Relaxed structures: Fd-3m C(110) on F-43m ScNiSb(110)

3 cells of C(110) on 1 of ScNiSb(110), with [1-1-2] along [1-10]; the film is strained by −1.6% and −1.6% in the plane and +0.3% along its normal. The learned potential PET-MAD placed the film on the substrate, for up to three pairs of terminations. DFT then relaxed up to 6 Å on each side of the interface, with the rest of the substrate held and the rest of the film rigid, and the same atoms of each slab alone.

The interface (C66H6Ni11Sb11Sc11), relaxed in r2SCAN+rVV10:
105
Lattice="4.2891 0 0 0 6.0657 0 0 0 50.4" pbc="T T F"
Sb 0 3.015 6.763
Sc 0.001 6.031 6.966
Ni 2.144 4.454 7.066
Sb 2.144 0.01 9.045
Sc 2.147 3.027 9.016
Ni 0 1.508 9.06
Sc 0.002 0.001 11.18
Sb 4.288 3.034 11.179
Ni 2.144 4.547 11.181
Sb 2.145 0 13.307
Ni 0 1.516 13.307
Sc 2.145 3.033 13.307
Sc 0 0 15.451
Sb 0 3.033 15.451
Ni 2.145 4.549 15.451
Sb 2.145 0 17.596
Ni 0 1.516 17.596
Sc 2.145 3.033 17.596
Sc 0 0 19.74
Sb 0 3.033 19.74
Ni 2.145 4.549 19.74
Sb 2.145 0 21.885
Ni 0 1.516 21.885
Sc 2.145 3.033 21.885
Sb 0.008 3.033 24.017
Ni 2.143 4.542 24.025
Sc 4.276 6.062 24.027
Ni 4.266 1.503 26.122
Sc 2.183 3.044 26.149
Sb 2.087 6.061 26.188
Sb 0.103 2.993 28.153
Sc 4.044 0.093 28.436
Ni 2.172 4.261 28.759
C 2.37 1.19 30.069
C 0.945 5.198 30.141
C 1.004 0.636 30.155
C 2.426 2.65 30.225
C 3.786 3.191 30.239
C 3.77 4.671 30.194
C 3.11 0.667 31.392
C 0.251 1.147 31.401
C 0.26 2.657 31.424
C 1.663 3.183 31.421
C 1.648 4.694 31.426
C 3.07 5.218 31.418
C 0.958 0.65 32.679
C 2.388 1.16 32.67
C 2.388 2.671 32.686
C 3.814 3.175 32.687
C 3.803 4.7 32.685
C 0.944 5.202 32.686
C 3.098 0.652 33.944
C 0.239 1.157 33.944
C 0.238 2.674 33.944
C 1.669 3.179 33.944
C 1.668 4.696 33.944
C 3.099 5.2 33.944
C 0.953 0.652 35.206
C 2.384 1.157 35.206
C 2.383 2.674 35.206
C 3.813 3.179 35.206
C 3.812 4.696 35.206
C 0.954 5.2 35.206
C 3.098 0.652 36.468
C 0.239 1.157 36.468
C 0.238 2.674 36.468
C 1.669 3.179 36.468
C 1.668 4.696 36.468
C 3.099 5.2 36.468
C 0.953 0.652 37.73
C 2.384 1.157 37.73
C 2.383 2.674 37.73
C 3.813 3.179 37.73
C 3.812 4.696 37.73
C 0.954 5.2 37.73
C 3.098 0.652 38.992
C 0.239 1.157 38.992
C 0.238 2.674 38.992
C 1.669 3.179 38.992
C 1.668 4.696 38.992
C 3.099 5.2 38.992
C 0.953 0.652 40.248
C 2.384 1.157 40.249
C 2.383 2.674 40.248
C 3.813 3.179 40.249
C 3.812 4.696 40.248
C 0.954 5.2 40.249
C 3.099 0.651 41.507
C 0.237 1.158 41.507
C 0.24 2.673 41.507
C 1.667 3.18 41.507
C 1.669 4.695 41.507
C 3.097 5.202 41.507
C 0.965 0.644 42.743
C 2.373 1.165 42.743
C 2.395 2.666 42.743
C 3.802 3.187 42.743
C 3.825 4.688 42.743
C 0.943 5.209 42.743
H 2.866 0.814 43.65
H 0.47 0.994 43.648
H 0.007 2.836 43.65
H 1.9 3.016 43.648
H 1.437 4.858 43.65
H 3.329 5.038 43.648

The strained slab of Fd-3m C(110) alone (C66H6), relaxed in r2SCAN+rVV10:
72
Lattice="4.2891 0 0 0 6.0657 0 0 0 26.88" pbc="T T F"
C 1.023 0.593 6.777
C 2.297 1.209 6.778
C 2.453 2.615 6.778
C 3.727 3.231 6.778
C 3.882 4.637 6.777
C 0.867 5.253 6.778
C 3.115 0.63 7.852
C 0.205 1.172 7.852
C 0.256 2.652 7.852
C 1.635 3.194 7.852
C 1.685 4.674 7.851
C 3.064 5.215 7.851
C 0.947 0.647 9.146
C 2.374 1.155 9.145
C 2.376 2.668 9.145
C 3.803 3.176 9.145
C 3.805 4.692 9.145
C 0.944 5.198 9.146
C 3.089 0.648 10.402
C 0.231 1.153 10.402
C 0.23 2.67 10.402
C 1.66 3.175 10.402
C 1.659 4.692 10.402
C 3.09 5.197 10.402
C 0.944 0.648 11.664
C 2.375 1.153 11.664
C 2.374 2.67 11.664
C 3.805 3.175 11.664
C 3.804 4.692 11.664
C 0.945 5.197 11.664
C 3.089 0.648 12.926
C 0.231 1.153 12.926
C 0.23 2.67 12.926
C 1.66 3.175 12.926
C 1.659 4.692 12.926
C 3.09 5.197 12.926
C 0.944 0.648 14.188
C 2.375 1.153 14.188
C 2.374 2.67 14.188
C 3.805 3.175 14.188
C 3.804 4.692 14.188
C 0.945 5.197 14.188
C 3.089 0.648 15.45
C 0.23 2.67 15.45
C 1.659 4.692 15.45
C 0.231 1.153 15.45
C 1.66 3.175 15.45
C 3.09 5.197 15.45
C 0.944 0.649 16.706
C 2.375 1.153 16.707
C 2.374 2.671 16.706
C 3.805 3.175 16.707
C 3.804 4.693 16.706
C 0.945 5.197 16.707
C 3.091 0.648 17.965
C 0.229 1.155 17.965
C 0.231 2.669 17.965
C 1.659 3.177 17.965
C 1.661 4.691 17.965
C 3.088 5.199 17.965
C 0.956 0.641 19.201
C 2.364 1.162 19.202
C 2.386 2.663 19.201
C 3.794 3.184 19.202
C 3.816 4.685 19.201
C 0.934 5.206 19.202
H 2.858 0.811 20.108
H 0.461 0.991 20.106
H 4.287 2.833 20.108
H 1.891 3.013 20.106
H 1.428 4.855 20.108
H 3.321 5.035 20.106
